Relaxed structures from a DFT study of a vacancy of O in LaAlO3 (R-3c)

They can include metastable forms and reference structures, such as a clean host or a free molecule. Learned potentials proposed many of the starting structures, and made any amorphous part.

A periodic cell (Al32La32O95), relaxed in DD-r2SCAN (22.6% exact exchange):
159
Lattice="0 0 -13.0462 0 -12.3347 4.3487 -10.6821 6.1673 4.3487" pbc="T T T"
Al -0.003 0.001 -13.043
O -0.131 -4.644 -9.758
O -1.256 -2.211 -9.812
O -2.801 -0.018 -9.754
Al -0.001 -3.084 -8.7
O -1.416 -8.579 -7.587
La -0.003 -6.166 -7.609
O -2.542 -6.146 -7.636
O -4.086 -3.955 -7.583
O -6.752 -3.707 -7.598
O -1.416 -3.712 -7.61
La -8.013 -1.539 -7.608
O -5.208 -1.519 -7.639
La -2.673 -1.539 -7.616
O -6.754 0.67 -7.585
O -1.391 0.684 -7.591
O -9.427 0.911 -7.608
O -4.076 0.91 -7.606
O -7.883 3.103 -7.636
O -9.428 5.296 -7.582
Al -0.008 -9.252 -6.522
Al -2.671 -4.623 -6.522
Al -5.339 0.001 -6.522
Al -0.009 -0.011 -6.514
Al -8.013 4.623 -6.523
O -3.93 -9.918 -5.461
O -6.598 -5.292 -5.459
O -1.253 -5.291 -5.464
O -9.269 -0.668 -5.456
O -3.925 -0.665 -5.461
O -1.267 -10.155 -5.445
O -5.473 -7.725 -5.409
La -2.669 -7.71 -5.433
O -0.131 -7.729 -5.408
O -3.926 -5.533 -5.434
O -8.147 -3.102 -5.405
La -5.341 -3.084 -5.435
O -2.8 -3.099 -5.41
O -6.597 -0.91 -5.436
O -1.258 -0.902 -5.437
La -8.01 1.542 -5.433
O -5.47 1.525 -5.411
O -9.268 3.716 -5.436
Al -2.671 -10.786 -4.353
Al -5.343 -6.166 -4.347
Al -0.003 -6.169 -4.345
Al -8.012 -1.542 -4.345
Al -2.672 -1.539 -4.348
Al -5.344 3.085 -4.348
La -5.342 -9.249 -3.261
O -2.542 -9.229 -3.29
O -6.76 -6.796 -3.258
O -1.425 -6.783 -3.26
O -10.554 -4.603 -3.29
La -8.018 -4.625 -3.266
O -5.214 -4.606 -3.284
La -2.674 -4.62 -3.261
O -4.087 -2.172 -3.26
O -7.884 0.018 -3.285
La -5.344 0.004 -3.261
O -2.54 0.019 -3.287
O -6.753 2.445 -3.26
O -10.557 4.652 -3.291
O -4.092 -7.042 -3.232
O -6.758 -2.416 -3.235
O -1.416 -2.414 -3.238
O -9.424 -2.178 -3.249
O -9.431 2.212 -3.233
O -4.086 2.211 -3.237
Al -2.668 -7.708 -2.176
Al -5.343 -3.081 -2.174
Al -0.001 -3.082 -2.174
Al -8.012 1.544 -2.174
Al -2.671 1.542 -2.176
La -2.668 -10.787 -1.089
O -0.103 -10.807 -1.081
O -3.925 -8.619 -1.087
O -6.594 -8.377 -1.116
O -1.254 -8.378 -1.114
La -10.674 -6.161 -1.071
La -5.337 -6.173 -1.088
O -2.804 -6.187 -1.057
La -0.001 -6.169 -1.089
O -6.602 -3.988 -1.086
O -1.258 -3.992 -1.089
O -9.284 -3.773 -1.092
O -3.929 -3.751 -1.111
O -5.475 -1.56 -1.06
O -0.131 -1.558 -1.062
La -8.019 -1.541 -1.084
La -2.671 -1.543 -1.087
O -9.268 0.631 -1.087
O -3.926 0.632 -1.086
O -6.598 0.873 -1.11
La -10.68 3.077 -1.085
O -8.143 3.064 -1.057
La -5.342 3.082 -1.089
O -8.14 -6.186 -1.049
Al -7.998 -4.624 -0.008
Al -2.673 -4.624 0.001
Al -5.344 -0.001 0
Al -8.009 4.625 0.001
O -1.414 -9.888 1.076
La -8.023 -7.69 1.088
O -5.212 -7.687 1.06
La -2.671 -7.706 1.087
O -6.762 -5.491 1.117
O -1.418 -5.497 1.114
O -4.09 -5.255 1.089
La -10.669 -3.107 1.088
O -7.909 -3.079 1.069
La -5.342 -3.08 1.094
O -2.544 -3.064 1.061
La -0.003 -3.079 1.088
O -9.43 -0.872 1.117
O -4.092 -0.875 1.117
O -6.762 -0.641 1.085
O -1.425 -0.631 1.077
La -8.014 1.543 1.088
La -2.673 1.544 1.087
O -10.55 1.564 1.059
O -5.215 1.559 1.063
O -6.758 3.753 1.114
O -9.428 3.998 1.086
Al -5.34 -6.167 2.179
Al -0.001 -6.165 2.176
Al -8.018 -1.539 2.18
Al -2.67 -1.539 2.174
Al -5.343 3.085 2.175
O -1.252 -11.456 3.232
O -9.267 -6.837 3.226
O -3.926 -6.835 3.236
La -8.022 -4.63 3.247
O -6.596 -2.209 3.233
O -9.268 2.419 3.237
O -2.8 -9.268 3.284
La -0.001 -9.25 3.262
O -6.597 -7.077 3.262
O -1.258 -7.074 3.262
O -5.47 -4.644 3.291
La -2.671 -4.626 3.262
O -3.927 -2.451 3.262
O -9.266 -2.439 3.271
O -8.14 -0.014 3.288
La -5.342 0 3.262
O -6.599 2.177 3.262
La -8.012 4.625 3.262
Al -2.672 -7.707 4.349
Al -10.678 -3.077 4.349
Al -8.013 1.544 4.35
Al -5.344 -3.083 4.35
O -4.087 -8.341 5.435
La -10.68 -6.162 5.442
La -5.344 -6.163 5.436
O -7.884 -6.147 5.408
O -10.556 -1.521 5.414
O -9.431 -3.955 5.466
Al -8.012 -4.623 6.522
O -9.267 -5.536 7.611

A periodic cell (Al32La32O95, charge +2), relaxed in r2SCAN:
159
Lattice="0 0 -13.1111 0 -12.3986 4.3704 -10.7375 6.1993 4.3704" pbc="T T T"
Al -0.009 -6.203 -10.916
La -0.06 -0.022 -9.918
O -1.273 -7.093 -9.831
O -0.151 -4.655 -9.827
O -3.961 -2.439 -9.831
O -1.278 -2.208 -9.829
O -2.815 -0.002 -9.832
O -6.641 2.204 -9.831
Al -5.362 -3.099 -8.737
Al -8.045 1.556 -8.746
O -1.401 -8.643 -7.668
La 0.001 -6.208 -7.655
O -4.084 -3.99 -7.657
La -2.719 -1.567 -7.667
O -6.759 0.653 -7.658
O -1.255 0.688 -7.704
O -7.9 3.101 -7.651
La -5.369 3.086 -7.657
La -5.358 -6.206 -7.642
O -2.531 -6.19 -7.649
O -1.389 -3.707 -7.623
O -5.223 -1.554 -7.644
La -8.055 -1.532 -7.637
O -4.035 0.868 -7.632
O -9.466 5.3 -7.644
Al -2.684 -4.644 -6.552
Al -5.358 -0.004 -6.55
Al -0.017 -9.311 -6.544
Al -8.054 -4.651 -6.55
Al -0.111 -0.091 -6.458
Al -8.066 4.641 -6.542
O -1.315 -10.172 -5.495
O -0.138 -7.752 -5.466
O -5.527 -7.745 -5.453
La -2.697 -7.749 -5.477
O -3.961 -5.557 -5.473
O -9.325 -5.547 -5.461
O -1.274 -5.302 -5.455
O -8.207 -3.101 -5.463
La -5.365 -3.099 -5.457
O -2.841 -3.103 -5.46
O -6.646 -0.888 -5.462
La -8.05 1.536 -5.471
O -5.494 1.56 -5.482
O -9.327 3.723 -5.483
O -3.975 -9.954 -5.45
O -6.651 -5.297 -5.447
O -1.294 -0.918 -5.437
O -9.335 -0.661 -5.436
O -3.956 -0.648 -5.45
Al -2.673 -10.842 -4.383
Al -5.37 -6.196 -4.364
Al 0 -6.197 -4.372
Al -8.048 -1.558 -4.361
Al -2.699 -1.563 -4.356
Al -10.726 3.107 -4.379
Al -5.364 3.094 -4.373
O -2.549 -9.309 -3.266
La -0.057 -9.203 -3.278
O -4.102 -7.105 -3.275
O -1.399 -6.881 -3.279
O -10.588 -4.656 -3.267
O -5.206 -4.653 -3.278
La -8.059 -4.647 -3.328
La -2.685 -4.65 -3.277
O -6.773 -2.462 -3.291
O -1.424 -2.469 -3.275
O -4.1 -2.202 -3.279
O -7.918 -0.018 -3.257
La -5.368 -0.004 -3.277
O -2.539 -0.017 -3.262
O -9.46 2.213 -3.278
O -4.083 2.196 -3.296
O -6.764 2.412 -3.279
La -8.008 4.569 -3.277
O -10.516 4.755 -3.319
O -6.798 -6.818 -3.23
O -9.434 -2.247 -3.221
Al -2.688 -7.749 -2.183
Al -5.352 -3.094 -2.199
Al -0.004 -3.098 -2.19
Al -8.052 1.541 -2.182
Al -2.682 1.54 -2.194
O -0.021 -10.832 -1.244
La -2.713 -10.829 -1.082
O -3.957 -8.635 -1.086
O -6.645 -8.396 -1.084
O -1.271 -8.406 -1.091
La -5.325 -6.233 -1.111
O -2.825 -6.197 -1.101
O -6.611 -3.988 -1.114
O -1.26 -3.998 -1.078
O -3.945 -3.741 -1.096
La -2.688 -1.554 -1.098
La -8.058 -1.516 -1.102
O -5.514 -1.547 -1.106
O -0.14 -1.538 -1.109
O -9.334 0.659 -1.095
O -3.961 0.662 -1.089
O -6.657 0.888 -1.074
La -10.732 3.044 -1.073
O -8.197 3.106 -1.101
La -5.36 3.089 -1.084
O -8.291 -6.198 -0.974
O -9.4 -3.847 -0.942
Al -7.92 -4.6 -0.096
Al -2.691 -4.648 -0.003
Al -5.373 -0.012 -0.004
Al 0 -0.001 -0.005
O -1.394 -10.004 1.033
O -9.49 4.026 1.043
La -0.001 -12.394 1.144
O -5.244 -7.752 1.096
La -2.679 -7.755 1.1
O -6.917 -5.565 1.136
O -1.43 -5.555 1.096
O -4.152 -5.303 1.065
La -5.339 -3.08 1.113
O -2.559 -3.11 1.104
La -0.002 -3.113 1.087
O -9.458 -0.899 1.084
O -4.1 -0.905 1.091
O -6.792 -0.723 1.074
O -1.412 -0.658 1.09
O -10.59 1.547 1.093
La -8.043 1.542 1.102
O -5.243 1.529 1.105
La -2.7 1.559 1.082
O -6.792 3.741 1.098
O -8.025 -3.221 1.151
Al -5.382 -6.207 2.195
Al -8.067 -1.558 2.198
Al -2.69 -1.556 2.183
Al -5.38 3.095 2.191
O -2.813 -9.294 3.25
O -9.278 -6.768 3.159
O -1.265 -11.491 3.278
La -0.007 -9.289 3.278
O -6.615 -7.109 3.301
O -3.947 -6.846 3.271
La -2.681 -4.657 3.278
O -5.502 -4.647 3.273
O -9.323 -2.397 3.314
O -6.644 -2.213 3.275
La -10.733 0.01 3.293
O -8.182 0.015 3.264
La -5.372 0.004 3.278
O -9.32 2.463 3.268
La -8.05 4.641 3.278
La -8.006 -4.61 3.363
Al -8.042 -7.743 4.358
Al -2.678 -7.744 4.362
Al -10.721 -3.092 4.36
O -4.095 -8.413 5.46
O -7.914 -6.202 5.462
O -9.468 -4.01 5.455
O -6.781 -3.757 5.464
O -10.609 -1.56 5.485
O -9.461 0.887 5.464

A periodic cell (Al32La32O95, charge +1, net moment 1 μB), relaxed in r2SCAN:
159
Lattice="0 0 -13.1111 0 -12.3986 4.3704 -10.7375 6.1993 4.3704" pbc="T T T"
O -1.427 -0.628 -12.017
O -1.261 -2.211 -9.853
La -0.024 -0.006 -9.864
O -1.259 -7.117 -9.832
O -0.147 -4.666 -9.806
O -3.945 -2.465 -9.832
O -2.823 -0.016 -9.806
O -6.628 2.181 -9.832
O -2.538 -6.175 -7.674
La -0.002 -6.201 -7.652
La -2.707 -1.555 -7.659
O -5.228 -1.533 -7.67
O -7.908 3.119 -7.672
La -5.372 3.096 -7.652
O -1.425 -8.635 -7.632
La -5.367 -6.198 -7.646
O -4.108 -3.983 -7.628
O -1.418 -3.704 -7.635
La -8.056 -1.538 -7.643
O -6.788 0.664 -7.629
O -1.357 0.678 -7.645
O -4.084 0.912 -7.639
O -9.48 5.313 -7.622
Al -0.009 -9.302 -6.55
Al -2.686 -4.646 -6.554
Al -5.366 0.001 -6.553
Al -0.073 -0.058 -6.492
Al -8.06 4.649 -6.549
O -1.275 -10.21 -5.475
O -3.95 -9.958 -5.481
La -2.688 -7.749 -5.467
O -9.313 -5.567 -5.461
O -3.946 -5.576 -5.469
O -6.633 -5.306 -5.479
O -1.259 -5.31 -5.484
La -5.368 -3.099 -5.46
O -6.63 -0.915 -5.461
O -9.317 -0.662 -5.474
O -3.941 -0.657 -5.482
La -8.053 1.545 -5.466
O -9.313 3.721 -5.469
O -5.521 -7.762 -5.435
O -0.14 -7.768 -5.44
O -8.201 -3.114 -5.441
O -2.835 -3.118 -5.436
O -1.27 -0.935 -5.448
O -5.505 1.54 -5.448
Al -2.68 -10.843 -4.376
Al -5.37 -6.196 -4.368
Al -0.002 -6.202 -4.368
Al -8.052 -1.551 -4.366
Al -2.694 -1.555 -4.362
Al -10.735 3.105 -4.374
Al -5.369 3.1 -4.371
O -2.542 -9.286 -3.297
La -0.015 -9.273 -3.277
O -4.115 -7.092 -3.253
O -6.804 -6.809 -3.254
O -1.423 -6.837 -3.278
O -10.592 -4.633 -3.296
La -8.06 -4.645 -3.306
O -5.217 -4.631 -3.304
La -2.686 -4.648 -3.277
O -6.795 -2.444 -3.258
O -9.466 -2.197 -3.252
O -4.116 -2.173 -3.278
O -7.917 0.011 -3.291
La -5.372 0.004 -3.277
O -2.541 0.012 -3.295
O -9.482 2.219 -3.252
O -4.107 2.211 -3.263
O -6.79 2.458 -3.278
La -8.038 4.622 -3.277
O -10.564 4.72 -3.318
O -1.436 -2.448 -3.25
Al -2.682 -7.749 -2.186
Al -5.36 -3.095 -2.193
Al -0.003 -3.097 -2.186
Al -8.054 1.55 -2.184
Al -2.685 1.547 -2.189
O -0.09 -10.859 -1.137
La -2.699 -10.836 -1.087
O -3.943 -8.663 -1.09
O -6.629 -8.403 -1.112
O -1.256 -8.412 -1.116
La -5.341 -6.219 -1.104
O -2.825 -6.214 -1.072
La 0.001 -6.197 -1.087
O -6.608 -4.017 -1.105
O -1.251 -4.02 -1.083
O -3.934 -3.753 -1.12
O -5.514 -1.565 -1.073
La -2.686 -1.551 -1.095
O -0.142 -1.558 -1.076
La -8.058 -1.531 -1.097
O -9.317 0.634 -1.092
O -3.946 0.635 -1.091
O -6.635 0.888 -1.108
La -10.735 3.065 -1.08
O -8.199 3.089 -1.073
La -5.366 3.096 -1.089
O -8.238 -6.21 -1.013
O -9.341 -3.801 -1.049
Al -7.968 -4.616 -0.062
Al -2.688 -4.647 -0.001
Al -5.372 -0.003 -0.002
La -0.002 -12.391 1.122
O -1.42 -9.95 1.065
O -5.237 -7.729 1.069
La -2.683 -7.749 1.097
O -6.861 -5.541 1.135
O -1.438 -5.54 1.12
O -4.139 -5.275 1.079
O -7.963 -3.137 1.091
La -5.354 -3.083 1.105
O -2.552 -3.084 1.075
La -0.003 -3.101 1.091
O -9.48 -0.893 1.113
O -4.114 -0.889 1.117
O -6.803 -0.659 1.083
La -8.05 1.55 1.097
O -10.594 1.566 1.07
O -5.236 1.559 1.075
O -6.803 3.758 1.118
O -9.494 4.036 1.068
Al -5.376 -6.2 2.189
Al -0.005 -6.198 2.189
Al -8.061 -1.551 2.191
Al -2.686 -1.549 2.185
Al -5.375 3.1 2.188
O -9.294 -6.819 3.198
O -9.308 2.45 3.249
O -1.255 -11.502 3.256
O -2.821 -9.311 3.288
La -0.004 -9.294 3.278
O -6.619 -7.122 3.287
O -3.939 -6.855 3.251
O -5.508 -4.663 3.298
La -2.683 -4.652 3.278
La -8.037 -4.632 3.309
O -9.311 -2.45 3.293
O -6.628 -2.213 3.25
O -8.191 -0.008 3.295
La -5.371 0.003 3.278
La -8.052 4.646 3.278
Al -0.001 -12.396 4.372
Al -8.05 -7.744 4.365
Al -2.684 -7.745 4.367
Al -10.731 -3.094 4.366
Al -5.37 -3.098 4.371
Al -8.052 1.555 4.369
O -7.917 -6.183 5.439
O -10.603 -1.535 5.449
La -2.694 -10.841 5.459
O -4.112 -8.38 5.461
O -9.485 -3.993 5.483
O -6.799 -3.729 5.46
O -9.48 0.92 5.464
Al -8.055 -4.648 6.555

A periodic cell (Al32La32O95), relaxed in r2SCAN:
159
Lattice="0 0 -13.1111 0 -12.3986 4.3704 -10.7375 6.1993 4.3704" pbc="T T T"
Al -0.003 0.001 -13.108
Al -0.002 -6.197 -10.924
O -1.256 -2.213 -9.862
O -1.257 -7.121 -9.832
O -0.143 -4.668 -9.806
O -3.94 -2.475 -9.832
O -2.828 -0.018 -9.803
O -6.626 2.178 -9.832
Al -0.002 -3.101 -8.744
Al -8.054 1.552 -8.74
O -2.543 -6.179 -7.673
O -5.223 -1.527 -7.676
La -2.686 -1.547 -7.654
O -7.911 3.119 -7.674
O -1.431 -8.635 -7.625
La -0.003 -6.197 -7.646
O -4.115 -3.986 -7.619
O -6.796 -3.716 -7.638
O -1.431 -3.72 -7.649
La -8.055 -1.546 -7.646
O -6.796 0.662 -7.622
O -1.402 0.679 -7.63
O -9.482 0.925 -7.646
O -4.103 0.926 -7.644
O -9.484 5.312 -7.619
Al -0.009 -9.3 -6.554
Al -2.685 -4.647 -6.555
Al -5.366 0.001 -6.554
Al -8.055 4.646 -6.555
Al -0.01 -0.013 -6.545
O -1.269 -10.218 -5.473
O -3.945 -9.958 -5.488
La -2.683 -7.75 -5.46
O -9.308 -5.576 -5.462
O -3.939 -5.572 -5.459
O -6.625 -5.307 -5.487
O -1.252 -5.307 -5.492
La -5.368 -3.1 -5.462
O -6.624 -0.925 -5.462
O -1.258 -0.916 -5.463
O -9.31 -0.661 -5.483
O -3.938 -0.657 -5.488
La -8.051 1.55 -5.459
O -9.309 3.724 -5.462
O -5.514 -7.764 -5.437
O -0.144 -7.769 -5.435
O -8.202 -3.118 -5.432
O -2.826 -3.114 -5.438
O -5.511 1.533 -5.438
Al -2.685 -10.842 -4.375
Al -5.371 -6.198 -4.369
Al -0.003 -6.201 -4.367
Al -8.054 -1.55 -4.366
Al -2.686 -1.547 -4.37
Al -5.372 3.101 -4.369
La -5.37 -9.297 -3.277
O -2.543 -9.277 -3.306
O -6.803 -6.821 -3.276
O -1.439 -6.809 -3.278
O -10.596 -4.627 -3.307
La -8.06 -4.649 -3.282
O -5.229 -4.631 -3.3
La -2.689 -4.643 -3.277
O -6.8 -2.441 -3.251
O -1.43 -2.437 -3.254
O -9.478 -2.18 -3.264
O -4.115 -2.173 -3.278
O -7.912 0.018 -3.301
La -5.371 0.004 -3.277
O -2.541 0.019 -3.303
O -4.114 2.211 -3.252
O -6.796 2.47 -3.278
O -10.602 4.676 -3.307
O -4.12 -7.09 -3.248
O -9.488 2.212 -3.248
Al -2.682 -7.748 -2.187
Al -5.371 -3.097 -2.184
Al -0.001 -3.098 -2.185
Al -2.684 1.549 -2.188
Al -8.053 1.552 -2.185
O -0.111 -10.862 -1.09
La -2.681 -10.843 -1.095
O -3.937 -8.675 -1.091
O -6.621 -8.409 -1.123
O -1.253 -8.41 -1.12
La -10.73 -6.193 -1.078
O -8.194 -6.219 -1.054
La -5.365 -6.205 -1.093
O -2.831 -6.218 -1.063
La 0 -6.201 -1.094
O -6.63 -4.018 -1.09
O -1.258 -4.024 -1.094
O -9.329 -3.785 -1.094
O -3.943 -3.759 -1.117
La -8.061 -1.551 -1.089
O -5.515 -1.568 -1.067
La -2.685 -1.551 -1.092
O -0.144 -1.566 -1.068
O -9.309 0.622 -1.091
O -3.94 0.625 -1.091
O -6.625 0.889 -1.117
La -10.735 3.093 -1.091
O -8.198 3.079 -1.061
La -5.37 3.098 -1.095
Al -8.037 -4.648 -0.009
Al -2.687 -4.648 0.001
Al -5.372 -0.002 0
Al -8.051 4.649 0.001
O -1.428 -9.93 1.079
La -8.065 -7.729 1.093
O -5.226 -7.726 1.065
La -2.685 -7.746 1.092
O -6.804 -5.529 1.124
O -1.432 -5.537 1.12
O -4.117 -5.272 1.094
La -10.727 -3.12 1.093
O -7.942 -3.097 1.077
La -5.371 -3.097 1.1
O -2.545 -3.08 1.066
La -0.003 -3.095 1.094
O -9.487 -0.887 1.123
O -4.121 -0.891 1.123
O -6.805 -0.635 1.088
O -1.439 -0.623 1.082
O -10.593 1.572 1.065
La -8.055 1.552 1.093
O -5.23 1.566 1.068
La -2.688 1.553 1.091
O -6.8 3.761 1.12
O -9.484 4.03 1.091
Al -5.368 -6.199 2.19
Al -8.06 -1.546 2.191
Al -2.684 -1.548 2.185
Al -5.371 3.101 2.185
O -1.252 -11.504 3.247
O -9.309 -6.862 3.241
O -6.623 -2.209 3.248
O -2.826 -9.316 3.299
La -0.001 -9.298 3.278
O -6.624 -7.124 3.279
O -3.939 -6.859 3.252
La -8.062 -4.653 3.265
O -5.509 -4.668 3.307
La -2.685 -4.65 3.278
O -9.307 -2.46 3.291
O -8.194 -0.013 3.304
La -5.369 0 3.278
O -9.31 2.443 3.252
La -8.053 4.648 3.279
Al -2.686 -7.747 4.37
Al -10.733 -3.092 4.371
Al -5.371 -3.099 4.372
O -7.913 -6.18 5.436
O -10.599 -1.53 5.442
O -4.115 -8.375 5.461
La -10.735 -6.194 5.469
La -5.372 -6.195 5.463
O -9.487 -3.987 5.494
Al -8.054 -4.647 6.554
